Relaxed point defects in Cd2SiP4O14 (C2/c)

Each is one defect in a periodic cell, named by the atoms that it adds and removes. Nearby atoms may have rearranged, and its site needn't be the most stable one. Unless it was free, the lattice is the bulk crystal's, which may come from another functional.

Te in place of one Cd atom (Cd11O84P24Si6Te, charge +2), loosely relaxed in r2SCAN:
126
Lattice="8.6604 -7.7571 -0.0066 8.6604 7.7571 -0.0066 -2.8938 0 12.2062" pbc="T T T"
O 10.16 -3.655 0.139
O 1.428 -1.085 0.132
O 10.145 1.461 0.165
O 5.011 -2.62 0.601
O 13.754 -0.034 0.589
O 5.006 2.347 0.642
P 6.089 -1.691 1.037
P 14.837 0.915 1.027
P 6.108 3.368 1.076
O 1.947 1.918 1.338
O 10.602 -0.725 1.388
O 10.646 4.513 1.373
P 10.308 -4.361 1.542
O 14.437 2.247 1.542
P 10.286 5.93 1.531
Cd 12.54 -1.727 1.591
O 5.584 -0.333 1.553
P 10.322 0.72 1.567
Te 3.844 0.808 1.56
Cd 12.513 3.32 1.602
O 5.629 4.656 1.591
O 8.871 -4.183 2.109
O 7.005 -2.282 2.124
O 15.751 0.219 2.073
O 8.875 0.877 2.142
O 7.022 2.669 2.09
O 8.878 6.086 2.138
O 2.654 -0.957 2.304
O 11.351 -3.653 2.362
O 11.31 1.519 2.393
Si 7.915 -3.259 3.045
Si 7.955 1.802 3.08
Si 7.925 7.029 3.057
O 4.609 1.542 3.612
O 4.548 -3.614 3.673
O 13.211 -1.048 3.704
O 6.989 -4.224 3.935
O 6.985 6.069 3.939
O 8.785 -2.324 4
O 0.169 0.179 4.013
O 7.009 0.854 3.987
O 8.779 2.791 4.015
O 1.554 2.175 4.401
P 5.54 -4.411 4.505
O 10.101 -0.298 4.531
P 5.552 0.716 4.516
Cd 12.018 0.809 4.515
Cd 3.334 3.466 4.53
O 10.092 4.82 4.487
P 5.545 5.915 4.534
Cd 3.329 -1.855 4.559
O 5.207 -0.714 4.64
O 13.925 1.901 4.662
O 5.261 4.469 4.715
P 1.111 0.897 5.014
P 9.705 3.499 5.05
P 9.699 -1.627 5.051
O 10.79 -2.575 5.476
O 2.178 -0.053 5.486
O 10.803 2.573 5.491
O 5.696 -3.678 5.913
O 14.393 -1.107 5.93
O 5.642 1.469 5.897
O 0.097 1.164 6.216
O 8.69 -1.458 6.278
O 8.687 3.695 6.269
O 3.607 -2.561 6.735
O 12.321 0.056 6.728
O 3.562 2.624 6.693
P 4.645 1.686 7.148
P 4.706 -3.501 7.161
P 13.394 -0.901 7.167
O 9.2 -4.454 7.503
O 0.472 -1.886 7.504
O 9.153 0.725 7.498
P 8.886 -5.894 7.632
O 4.312 -4.826 7.696
Cd 11.07 -3.313 7.673
O 12.978 -2.219 7.709
Cd 2.389 -0.839 7.704
P 8.862 -0.715 7.687
O 4.254 0.372 7.707
Cd 11.073 1.783 7.7
P 8.855 4.426 7.68
O 5.593 2.406 8.141
O 7.426 -6.049 8.165
O 5.636 -2.789 8.179
O 14.342 -0.235 8.211
O 7.414 -0.877 8.257
O 7.421 4.255 8.28
O 9.857 -1.516 8.505
O 1.177 1.017 8.469
O 9.86 3.632 8.491
Si 6.508 -6.964 9.119
Si 6.495 -1.853 9.152
Si 6.472 3.283 9.15
O 3.088 -1.559 9.82
O 11.793 1.05 9.796
O 3.102 3.652 9.759
O 5.566 -6.044 10.043
O 7.401 -2.798 10.082
O 5.533 -0.947 10.095
O 7.327 2.304 10.085
O 5.544 4.186 10.129
O -1.205 -0.033 10.152
Cd 1.947 1.832 10.408
P 4.121 -5.906 10.625
Cd 1.902 -3.449 10.565
O 0.136 -2.068 10.636
Cd 10.61 -0.799 10.578
P 4.08 -0.748 10.616
O 8.712 0.34 10.645
P 4.088 4.383 10.646
O 8.711 -4.832 10.656
O 3.824 -4.467 10.834
O 3.778 0.696 10.797
O 12.491 -1.944 10.912
P 8.312 -3.481 11.129
P 8.265 1.659 11.142
P -0.407 -0.823 11.185
O 9.402 -2.557 11.589
O 9.309 2.655 11.583
O 0.656 0.145 11.809
O 12.968 1.094 12.015
O 4.149 3.53 12.02
O 4.216 -1.425 12.074

Te in place of one Cd atom (Cd11O84P24Si6Te), loosely relaxed in r2SCAN:
126
Lattice="8.6604 -7.7571 -0.0066 8.6604 7.7571 -0.0066 -2.8938 0 12.2062" pbc="T T T"
O 1.614 -1.074 0.047
O 10.122 -3.622 0.14
O 10.177 1.469 0.172
O 4.993 -2.601 0.578
O 13.729 -0.038 0.594
O 5.028 2.491 0.624
P 6.057 -1.652 1.049
P 14.797 0.927 1.032
P 6.14 3.416 1.1
O 10.447 -5.822 1.34
O 10.627 -0.704 1.409
O 10.623 4.526 1.367
P 10.245 -4.349 1.549
P 1.674 -1.786 1.457
Te 3.704 0.847 1.515
Cd 12.54 -1.79 1.579
O 5.598 -0.321 1.575
P 10.341 0.739 1.581
O 14.393 2.253 1.556
Cd 12.505 3.395 1.611
O 5.734 4.736 1.628
O 8.894 6.186 2.014
O 8.801 -4.146 2.09
O 6.949 -2.291 2.145
O 15.727 0.259 2.079
O 7.026 2.667 2.116
O 8.904 0.912 2.162
O 2.653 -0.954 2.312
O 11.283 -3.634 2.373
O 11.333 1.554 2.385
Si 7.963 7.069 3.006
Si 7.874 -3.241 3.055
Si 8.001 1.862 3.109
O 13.267 -0.96 3.602
O 4.544 -3.553 3.691
O 8.887 2.947 3.89
O 7.031 6.127 3.929
O 6.967 -4.22 3.955
O 8.774 -2.346 4.017
O 0.19 0.229 3.977
O 4.935 1.875 4.02
O 7.223 0.932 4.176
Cd 12.004 0.831 4.445
P 5.517 -4.369 4.52
P 14.223 -1.76 4.465
Cd 3.432 -1.646 4.514
O 10.146 -0.365 4.495
O 1.493 2.253 4.51
Cd 3.4 3.382 4.513
O 10.215 4.922 4.492
O 5.323 -0.573 4.723
P 5.743 0.858 4.726
O 13.881 1.949 4.69
O 5.248 4.575 4.696
P 9.731 -1.675 5.046
P 1.074 0.935 5.043
P 9.781 3.594 4.991
O 10.825 2.613 5.448
O 10.796 -2.647 5.479
O 2.139 -0.011 5.523
O 5.691 -3.64 5.927
O 14.347 -0.996 5.861
O 0.024 1.145 6.238
O 5.924 1.367 6.237
O 8.724 3.774 6.18
O 8.728 -1.47 6.275
O 12.147 0.003 6.589
O 3.592 -2.52 6.707
O 3.737 2.594 6.746
P 13.296 -0.848 7.063
P 4.678 -3.458 7.157
P 4.74 1.609 7.29
O 9.137 -4.444 7.492
O 9.181 0.691 7.528
O 0.404 -1.896 7.593
P 8.821 4.394 7.648
P 8.894 -5.899 7.651
O 4.283 -4.786 7.683
Cd 11.121 -3.431 7.698
O 12.974 -2.168 7.656
Cd 2.35 -0.842 7.747
P 8.897 -0.755 7.691
O 4.245 0.286 7.746
Cd 11.079 1.783 7.662
O 14.138 0.009 8.031
O 7.358 4.115 8.134
O 5.609 -2.765 8.184
O 7.493 -6.138 8.301
O 7.446 -0.917 8.256
O 1.294 1.091 8.407
O 5.532 2.262 8.45
O 9.831 3.591 8.441
O 9.888 -1.569 8.498
Si 6.449 -7.071 9.102
Si 6.506 -1.866 9.157
Si 6.495 3.283 9.222
O 3.181 -1.678 9.791
O 11.816 1.004 9.761
O 3.107 3.581 9.826
O -1.548 -0.535 9.922
O 5.593 -6.117 10.092
O 7.407 -2.846 10.053
O 5.582 -0.97 10.138
O 7.438 2.382 10.144
O 5.556 4.235 10.135
O 8.374 5.12 10.542
P 4.12 -5.937 10.606
Cd 1.85 -3.429 10.561
P 4.101 -0.809 10.619
Cd 10.602 -0.822 10.573
O 8.705 0.317 10.641
Cd 1.834 1.651 10.592
O 8.679 -4.862 10.701
P 4.09 4.363 10.67
O 3.806 -4.497 10.767
P -0.467 -1.188 10.844
O 0.771 -0.38 10.823
O 3.77 0.627 10.763
O 12.458 -1.958 10.89
P 8.289 -3.502 11.145
P 8.326 1.648 11.172
O 9.374 -2.562 11.59
O 9.43 2.558 11.638
O 12.923 1.104 12.019
O 4.219 -1.462 12.085
O 4.242 3.589 12.072

Te in place of one Cd atom (Cd11O84P24Si6Te, charge -2), loosely relaxed in r2SCAN:
126
Lattice="8.6604 -7.7571 -0.0066 8.6604 7.7571 -0.0066 -2.8938 0 12.2062" pbc="T T T"
O 10.023 -3.425 0.069
O 10.152 6.268 0.084
O 10.163 1.509 0.163
O 5.374 -2.839 0.58
O 13.753 -0.172 0.649
O 10.357 -5.71 1.042
P 6.185 -1.641 0.961
P 14.784 0.83 1.108
Te 3.707 0.996 1.086
O 5.56 -0.339 1.304
P 10.131 -4.286 1.409
O 10.509 -0.646 1.429
O 9.985 4.126 1.392
P 6.647 4.266 1.401
P 10.349 5.561 1.526
Cd 12.378 -1.759 1.631
P 10.281 0.814 1.581
O 14.276 2.132 1.6
Cd 12.451 3.495 1.63
O 7.452 5.534 1.588
O 5.202 4.394 1.656
O 8.676 -4.132 1.962
O 3.103 -2.014 2.039
O 15.762 0.225 2.137
O 8.825 1.035 2.11
O 7.106 -2.037 2.171
O 7.211 3.114 2.268
O 11.094 -3.608 2.351
O 11.301 1.571 2.407
O 9.469 6.498 2.402
Si 7.903 6.754 2.884
Si 7.883 -3.179 3
Si 7.967 1.976 3.107
O 4.512 -3.675 3.747
O 13.255 -1.041 3.677
O 6.961 -4.146 3.894
O 6.933 1.036 3.899
O 8.857 -2.406 4.001
O 4.446 1.495 3.995
O 6.962 5.878 3.961
O -0.19 0.012 4.172
O 8.956 2.642 4.167
Cd 3.434 -1.636 4.299
O 1.286 2.042 4.419
Cd 3.198 3.237 4.425
O 10.321 4.715 4.356
P 5.563 -4.407 4.536
O 10.263 -0.429 4.473
Cd 12.118 0.809 4.457
P 5.515 5.835 4.518
P 5.569 0.784 4.649
O 14.028 1.898 4.748
O 5.082 4.437 4.722
O 5.398 -0.696 4.791
P 9.792 -1.719 5.027
P 0.881 0.725 4.994
P 9.935 3.47 5.04
O 2.024 -0.192 5.404
O 10.81 -2.714 5.507
O 11.022 2.549 5.531
O 5.745 -3.649 5.93
O 14.365 -1.182 5.925
O 5.877 1.488 6.054
O 8.764 -1.444 6.224
O 8.972 3.794 6.247
O 0.048 0.989 6.36
O 3.604 -2.496 6.603
O 12.321 0.056 6.685
O 3.695 2.64 6.726
P 4.716 -3.361 7.121
P 13.358 -0.937 7.136
P 4.812 1.756 7.248
O 9.328 0.733 7.401
O 9.141 -4.541 7.479
P 8.959 -0.684 7.616
Cd 11.076 -3.495 7.736
O 12.899 -2.221 7.71
O 0.529 -1.881 7.701
Cd 2.471 -0.743 7.657
O 4.366 0.407 7.718
P 0.251 1.768 7.72
Cd 11.202 1.833 7.733
P 8.918 4.413 7.697
O 4.351 -4.642 7.78
O 7.422 4.101 7.98
O 5.63 -2.539 8.067
O 7.495 -0.73 8.163
O 14.311 -0.251 8.157
O 5.666 2.472 8.284
O 7.495 -6.191 8.358
O 9.884 -1.529 8.463
O 1.283 1.044 8.561
O 9.857 3.593 8.575
Si 6.514 -1.648 9.055
Si 6.531 -7.166 9.197
Si 6.563 3.534 9.289
O 3.308 -1.585 9.707
O 11.824 1.014 9.795
O 7.369 -2.632 9.977
O 5.643 -0.723 10.044
O 2.77 3.634 9.971
O 5.213 4.054 10.045
O 5.608 -6.244 10.144
O -1.312 -0.434 10.129
O 7.306 2.324 10.097
O 7.43 4.81 10.268
O 8.547 -4.688 10.587
Cd 2.057 -3.376 10.568
Cd 10.55 -0.784 10.582
P 4.164 -0.677 10.564
P 4.157 -5.989 10.668
O 8.795 0.485 10.652
O 3.748 0.73 10.73
P 3.877 4.373 10.688
O 3.928 -4.533 10.803
O 12.384 -1.911 10.821
Cd 1.7 1.683 10.815
O 0.743 -1.597 10.911
P 7.927 6.088 10.875
P 8.199 -3.342 11.076
P 8.274 1.779 11.155
O 9.288 -2.431 11.57
O 9.282 2.807 11.621
O 4.357 -1.399 11.988
O 12.894 1.053 12.071
O 4.04 3.716 12.146

Te in place of one Cd atom (Cd11O84P24Si6Te, charge -1, atomic moments summing to 0.6 μB), loosely relaxed in r2SCAN:
126
Lattice="8.6604 -7.7571 -0.0066 8.6604 7.7571 -0.0066 -2.8938 0 12.2062" pbc="T T T"
O 10.052 -3.487 0.095
O 10.16 1.51 0.144
O 10.122 6.331 0.092
O 5.333 -2.861 0.575
O 13.764 -0.171 0.641
P 6.189 -1.707 0.964
O 10.531 -5.717 1.148
Te 3.726 0.797 1.14
P 14.786 0.839 1.11
O 5.555 -0.389 1.31
O 10.533 -0.653 1.396
O 9.992 4.139 1.36
P 6.644 4.242 1.399
P 10.194 -4.29 1.462
P 10.32 5.578 1.519
Cd 12.425 -1.751 1.635
P 10.288 0.803 1.558
O 14.266 2.136 1.597
Cd 12.42 3.471 1.628
O 5.182 4.298 1.615
O 7.393 5.534 1.6
O 8.732 -4.188 2
O 3.08 -1.966 2.007
O 15.764 0.236 2.14
O 8.831 1.015 2.092
O 7.104 -2.106 2.162
O 7.232 3.098 2.263
O 11.134 -3.577 2.393
O 11.3 1.562 2.394
O 9.439 6.493 2.407
Si 7.884 6.764 2.899
Si 7.899 -3.23 3.016
Si 7.991 1.958 3.101
O 4.527 -3.67 3.718
O 13.254 -1.052 3.686
O 4.53 1.653 3.786
O 6.965 -4.192 3.896
O 6.95 1.009 3.881
O 8.841 -2.417 4.014
O 6.966 5.891 3.988
O -0.185 0.029 4.169
O 8.955 2.609 4.187
Cd 3.395 -1.691 4.318
O 10.315 4.682 4.307
O 1.306 2.051 4.414
P 5.553 -4.423 4.523
O 10.22 -0.414 4.463
Cd 12.093 0.794 4.46
Cd 3.191 3.283 4.501
P 5.519 5.843 4.543
P 5.537 0.861 4.556
O 5.266 -0.599 4.701
O 13.995 1.887 4.737
O 5.095 4.443 4.751
P 9.767 -1.702 5.035
P 0.886 0.739 4.993
P 9.937 3.457 5.036
O 2.031 -0.179 5.399
O 10.8 -2.679 5.523
O 11.026 2.551 5.543
O 5.735 -3.654 5.913
O 14.356 -1.162 5.941
O 5.793 1.547 5.975
O 8.74 -1.437 6.235
O 8.981 3.831 6.234
O 0.065 1.01 6.364
O 3.604 -2.504 6.608
O 12.29 0.045 6.689
O 3.637 2.633 6.739
P 4.712 -3.386 7.114
P 13.344 -0.925 7.148
P 4.792 1.777 7.229
O 9.292 0.738 7.423
O 9.154 -4.528 7.508
Cd 2.488 -0.737 7.64
P 8.946 -0.686 7.631
Cd 11.07 -3.45 7.746
O 12.908 -2.214 7.732
O 0.545 -1.863 7.714
O 4.381 0.425 7.718
P 0.249 1.781 7.729
Cd 11.182 1.822 7.74
P 8.924 4.434 7.69
O 4.347 -4.67 7.764
O 7.424 4.132 7.962
O 5.632 -2.574 8.068
O 7.494 -0.769 8.204
O 14.288 -0.217 8.16
O 5.662 2.514 8.239
O 7.487 -6.162 8.354
O 9.89 -1.521 8.469
O 1.269 1.042 8.58
O 9.859 3.607 8.564
Si 6.52 -1.711 9.073
Si 6.51 -7.126 9.19
Si 6.578 3.541 9.257
O 3.286 -1.594 9.712
O 11.821 1.019 9.802
O 7.361 -2.728 9.986
O 2.819 3.622 9.967
O 5.6 -6.201 10.147
O 5.641 -0.784 10.064
O -1.32 -0.384 10.129
O 7.311 2.335 10.069
O 5.264 4.076 10.056
O 7.495 4.846 10.269
Cd 2.001 -3.36 10.558
Cd 10.556 -0.775 10.583
P 4.164 -0.719 10.573
O 8.793 0.489 10.64
P 4.141 -5.966 10.67
O 8.605 -4.745 10.662
P 3.915 4.379 10.688
O 3.891 -4.514 10.804
O 12.397 -1.911 10.823
O 3.756 0.69 10.775
Cd 1.777 1.712 10.754
P -0.744 -1.615 10.889
O 0.734 -1.483 10.995
P 8.222 -3.383 11.095
P 8.271 1.784 11.135
O 9.291 -2.443 11.566
O 9.274 2.813 11.607
O 4.348 -1.446 12.001
O 12.896 1.075 12.075
O 4.068 3.709 12.14

Te in place of one Cd atom (Cd11O84P24Si6Te, charge +1, atomic moments summing to 0.7 μB), loosely relaxed in r2SCAN:
126
Lattice="8.6604 -7.7571 -0.0066 8.6604 7.7571 -0.0066 -2.8938 0 12.2062" pbc="T T T"
O 10.144 -3.649 0.148
O 1.577 -1.031 0.095
O 10.153 1.482 0.174
O 5.003 -2.607 0.591
O 13.738 -0.024 0.595
O 5.001 2.401 0.645
P 14.818 0.933 1.025
P 6.065 -1.663 1.055
P 6.102 3.385 1.093
O 10.604 -0.703 1.395
O 1.893 1.93 1.367
O 10.656 4.549 1.363
P 1.669 -1.777 1.489
O 14.421 2.265 1.54
P 10.284 -4.348 1.56
Cd 12.527 -1.745 1.581
O 5.572 -0.331 1.601
P 10.32 0.741 1.577
Te 3.765 0.828 1.563
Cd 12.51 3.364 1.613
O 5.653 4.69 1.605
O 8.839 -4.177 2.105
O 6.979 -2.289 2.134
O 15.743 0.255 2.072
O 7.004 2.669 2.112
O 8.897 6.16 2.05
O 8.878 0.904 2.157
O 2.661 -0.937 2.34
O 11.313 -3.625 2.384
O 11.312 1.545 2.393
Si 7.892 -3.256 3.049
Si 7.949 7.056 3.018
Si 7.965 1.838 3.101
O 13.232 -1.014 3.645
O 4.546 -3.582 3.689
O 6.977 -4.227 3.948
O 4.736 1.701 3.874
O 8.828 2.886 3.944
O 7.009 6.099 3.909
O 8.783 -2.345 4.007
O 0.182 0.195 3.996
O 7.108 0.906 4.102
O 1.532 2.209 4.436
P 5.527 -4.395 4.514
P 14.218 -1.808 4.478
O 10.115 -0.334 4.514
Cd 12.004 0.818 4.471
Cd 3.38 3.425 4.541
O 10.16 4.876 4.494
Cd 3.391 -1.748 4.551
O 5.284 -0.65 4.73
P 5.645 0.789 4.657
O 13.899 1.919 4.669
O 5.273 4.512 4.69
P 9.714 -1.657 5.047
P 1.094 0.918 5.022
P 9.74 3.551 5.019
O 10.798 -2.61 5.475
O 2.156 -0.027 5.512
O 10.806 2.59 5.464
O 5.692 -3.673 5.926
O 14.368 -1.057 5.876
O 5.808 1.425 6.108
O 0.053 1.175 6.209
O 8.703 3.736 6.222
O 8.709 -1.48 6.278
O 12.219 0.018 6.636
O 3.601 -2.55 6.732
O 3.648 2.606 6.728
P 13.338 -0.88 7.092
P 4.689 -3.497 7.165
P 4.692 1.651 7.242
O 9.174 -4.443 7.493
O 0.445 -1.892 7.547
O 9.152 0.7 7.506
P 8.885 -5.89 7.628
O 4.289 -4.825 7.685
Cd 11.093 -3.365 7.684
O 12.975 -2.201 7.663
Cd 2.373 -0.844 7.72
P 8.87 -0.743 7.687
O 4.244 0.331 7.749
Cd 11.061 1.775 7.673
P 8.833 4.41 7.665
O 14.232 -0.112 8.091
O 7.45 -6.073 8.216
O 5.62 -2.805 8.195
O 7.377 4.196 8.199
O 7.421 -0.914 8.253
O 5.543 2.342 8.335
O 1.223 1.046 8.421
O 9.868 -1.54 8.505
O 9.833 3.601 8.466
Si 6.482 -7.021 9.091
Si 6.495 -1.874 9.159
Si 6.478 3.306 9.202
O 3.117 -1.593 9.822
O 11.804 1.021 9.768
O 3.103 3.626 9.788
O -1.361 -0.329 9.983
O 5.583 -6.094 10.06
O 7.406 -2.826 10.074
O 5.552 -0.975 10.121
O 7.396 2.386 10.134
O 5.544 4.233 10.15
Cd 1.919 1.76 10.458
P 4.123 -5.927 10.602
Cd 1.884 -3.446 10.565
P 4.09 -0.761 10.624
Cd 10.59 -0.799 10.58
O 8.688 0.336 10.64
O 8.557 5.346 10.559
O 8.701 -4.851 10.685
P 4.077 4.381 10.668
O 3.821 -4.485 10.779
O 3.81 0.687 10.774
O 12.453 -1.946 10.915
P -0.387 -1.014 10.971
P 8.302 -3.497 11.142
O 0.793 -0.126 11.231
P 8.294 1.664 11.167
O 9.385 -2.559 11.596
O 9.387 2.592 11.628
O 12.942 1.101 12.009
O 4.172 3.554 12.048
O 4.206 -1.415 12.094

Te in place of one Cd atom (Cd11O84P24Si6Te, charge +2), loosely relaxed in HSE06:
126
Lattice="8.6604 -7.7571 -0.0066 8.6604 7.7571 -0.0066 -2.8938 0 12.2062" pbc="T T T"
O 10.158 -3.665 0.142
O 1.429 -1.084 0.142
O 10.147 1.449 0.172
O 5.037 -2.64 0.597
O 13.77 -0.053 0.59
O 5.023 2.31 0.65
P 6.102 -1.701 1.024
P 14.842 0.907 1.017
P 6.108 3.352 1.068
O 10.605 -0.715 1.41
O 1.955 1.936 1.353
O 10.66 4.532 1.395
P 10.309 -4.352 1.549
O 5.568 -0.354 1.532
O 14.425 2.23 1.527
P 10.296 5.945 1.541
Cd 12.536 -1.724 1.597
P 10.321 0.726 1.577
Te 3.851 0.803 1.557
Cd 12.512 3.318 1.606
O 5.602 4.628 1.571
O 8.874 -4.174 2.117
O 7.021 -2.266 2.116
O 15.771 0.228 2.055
O 7.03 2.669 2.078
O 8.88 0.893 2.154
O 8.898 6.11 2.158
O 2.669 -0.942 2.293
O 11.339 -3.633 2.368
O 11.307 1.525 2.394
Si 7.914 -3.25 3.046
Si 7.955 1.816 3.083
Si 7.926 7.047 3.059
O 4.622 1.545 3.598
O 4.541 -3.618 3.681
O 13.208 -1.031 3.701
O 6.977 -4.215 3.92
O 6.973 6.088 3.923
O 8.763 -2.312 4.012
O 0.145 0.199 4.031
O 7.008 0.867 3.982
O 8.759 2.813 4.023
O 1.557 2.171 4.414
P 5.54 -4.41 4.5
P 14.201 -1.827 4.516
O 10.117 -0.317 4.541
P 5.553 0.728 4.506
Cd 12.017 0.818 4.516
Cd 3.331 3.469 4.523
O 10.099 4.813 4.507
Cd 3.331 -1.852 4.565
O 5.201 -0.697 4.621
O 13.927 1.905 4.648
O 5.248 4.489 4.69
P 1.103 0.901 5.022
P 9.69 -1.632 5.058
P 9.692 3.5 5.061
O 10.761 -2.596 5.479
O 2.16 -0.057 5.485
O 10.774 2.56 5.496
O 5.702 -3.688 5.907
O 14.389 -1.107 5.919
O 5.638 1.469 5.888
O 0.106 1.177 6.229
O 8.691 -1.446 6.283
O 8.684 3.702 6.28
O 3.637 -2.549 6.729
O 12.34 0.068 6.726
O 3.587 2.647 6.685
P 4.654 1.696 7.137
P 4.718 -3.503 7.152
P 13.405 -0.894 7.158
O 9.217 -4.462 7.533
O 0.472 -1.895 7.523
O 9.155 0.715 7.521
P 8.892 -5.896 7.643
O 4.304 -4.818 7.677
Cd 11.079 -3.306 7.67
O 12.981 -2.204 7.698
Cd 2.394 -0.847 7.701
P 8.86 -0.722 7.695
O 4.242 0.391 7.693
Cd 11.073 1.778 7.701
P 8.856 4.42 7.689
O 5.609 2.4 8.129
O 7.437 -6.051 8.178
O 5.655 -2.812 8.171
O 14.364 -0.239 8.195
O 7.419 -0.896 8.265
O 7.435 4.24 8.304
O 9.854 -1.522 8.504
O 1.179 1.01 8.472
O 9.866 3.631 8.49
Si 6.51 -6.969 9.118
Si 6.496 -1.873 9.151
Si 6.472 3.268 9.154
O 3.097 -1.573 9.817
O 11.789 1.031 9.79
O 3.098 3.654 9.757
O 5.553 -6.058 10.029
O 7.384 -2.819 10.091
O 5.535 -0.968 10.089
O 7.307 2.286 10.099
O 5.534 4.166 10.122
O -1.211 -0.025 10.168
Cd 1.959 1.839 10.386
P 4.112 -5.922 10.611
Cd 1.894 -3.455 10.562
P 4.085 -0.759 10.604
Cd 10.607 -0.808 10.579
P 4.086 4.375 10.642
O 8.729 -4.821 10.671
O 0.153 -2.042 10.653
O 8.726 0.353 10.657
O 3.806 -4.489 10.808
O 3.776 0.68 10.766
O 12.491 -1.956 10.904
P 8.304 -3.48 11.138
P -0.418 -0.816 11.199
P 8.256 1.66 11.152
O 9.375 -2.543 11.597
O 9.283 2.668 11.587
O 0.632 0.159 11.833
O 12.957 1.092 12.001
O 4.133 3.522 12.009
O 4.219 -1.414 12.066

Te in place of one Cd atom (Cd11O84P24Si6Te, charge +1, atomic moments summing to 0.7 μB), loosely relaxed in HSE06:
126
Lattice="8.6604 -7.7571 -0.0066 8.6604 7.7571 -0.0066 -2.8938 0 12.2062" pbc="T T T"
O 1.571 -1.042 0.096
O 10.147 -3.666 0.157
O 10.158 1.471 0.184
O 5.034 -2.627 0.588
O 13.757 -0.035 0.589
O 5.02 2.384 0.653
P 6.078 -1.668 1.044
P 14.825 0.93 1.011
P 6.107 3.381 1.086
O 10.607 -0.69 1.423
O 1.901 1.943 1.404
O 10.671 4.566 1.389
P 1.679 -1.764 1.492
O 14.415 2.252 1.528
P 10.289 -4.341 1.574
Cd 12.529 -1.738 1.582
O 5.565 -0.344 1.577
P 10.319 0.749 1.589
Te 3.774 0.821 1.55
Cd 12.514 3.366 1.617
O 5.642 4.679 1.587
O 15.762 0.261 2.048
O 8.846 -4.16 2.117
O 6.999 -2.271 2.125
O 7.017 2.68 2.101
O 8.922 6.182 2.073
O 8.882 0.919 2.167
O 2.676 -0.921 2.323
O 11.308 -3.605 2.39
O 11.306 1.556 2.399
Si 7.954 7.076 3.016
Si 7.895 -3.241 3.052
Si 7.961 1.852 3.102
O 13.236 -0.996 3.64
O 4.544 -3.583 3.697
O 6.971 -4.213 3.934
O 4.736 1.719 3.867
O 7.004 6.119 3.892
O 8.762 -2.329 4.025
O 0.157 0.223 4.008
O 8.809 2.899 3.955
O 7.096 0.923 4.093
P 5.532 -4.391 4.509
P 14.22 -1.792 4.465
O 10.132 -0.348 4.532
Cd 12.005 0.827 4.471
O 1.537 2.211 4.458
Cd 3.382 3.431 4.54
O 10.163 4.865 4.515
Cd 3.386 -1.751 4.556
P 5.635 0.802 4.641
O 5.263 -0.631 4.692
O 13.906 1.927 4.656
O 5.272 4.532 4.666
P 1.085 0.924 5.031
P 9.726 3.547 5.03
P 9.707 -1.659 5.06
O 10.771 -2.628 5.486
O 2.132 -0.036 5.509
O 10.778 2.576 5.47
O 5.701 -3.681 5.921
O 14.368 -1.055 5.864
O 5.794 1.412 6.097
O 0.056 1.184 6.22
O 8.695 3.735 6.23
O 8.71 -1.465 6.287
O 12.241 0.03 6.633
O 3.632 -2.54 6.726
O 3.67 2.622 6.727
P 13.351 -0.875 7.081
P 4.703 -3.499 7.154
P 4.694 1.649 7.233
O 9.189 -4.457 7.522
O 9.153 0.688 7.537
P 8.889 -5.898 7.64
O 12.978 -2.19 7.646
O 0.437 -1.905 7.558
O 4.283 -4.82 7.663
Cd 11.101 -3.363 7.688
Cd 2.369 -0.858 7.72
P 8.868 -0.752 7.701
O 4.226 0.339 7.731
Cd 11.059 1.773 7.674
P 8.827 4.401 7.67
O 14.253 -0.121 8.078
O 7.46 -6.083 8.227
O 5.637 -2.826 8.187
O 7.38 4.174 8.207
O 7.425 -0.935 8.266
O 5.559 2.319 8.324
O 1.221 1.028 8.421
O 9.864 -1.551 8.509
O 9.833 3.599 8.462
Si 6.484 -7.029 9.09
Si 6.494 -1.896 9.163
Si 6.476 3.286 9.203
O 3.12 -1.603 9.825
O 11.802 1.011 9.761
O 3.096 3.623 9.787
O 5.572 -6.102 10.043
O -1.378 -0.333 9.996
O 7.382 -2.854 10.089
O 5.549 -0.996 10.114
O 7.382 2.377 10.149
O 5.531 4.209 10.139
Cd 1.921 1.749 10.447
P 4.117 -5.933 10.586
Cd 1.876 -3.448 10.564
P 4.092 -0.771 10.617
Cd 10.591 -0.806 10.579
O 8.561 5.359 10.567
O 8.719 -4.841 10.7
O 3.809 -4.496 10.75
O 8.704 0.352 10.654
O 3.812 0.674 10.748
P 4.074 4.371 10.661
O 12.455 -1.959 10.902
P -0.396 -1.009 10.979
P 8.295 -3.5 11.154
O 0.771 -0.112 11.237
P 8.289 1.668 11.178
O 9.356 -2.543 11.599
O 9.364 2.611 11.637
O 12.934 1.11 11.992
O 4.163 3.55 12.038
O 4.211 -1.405 12.087
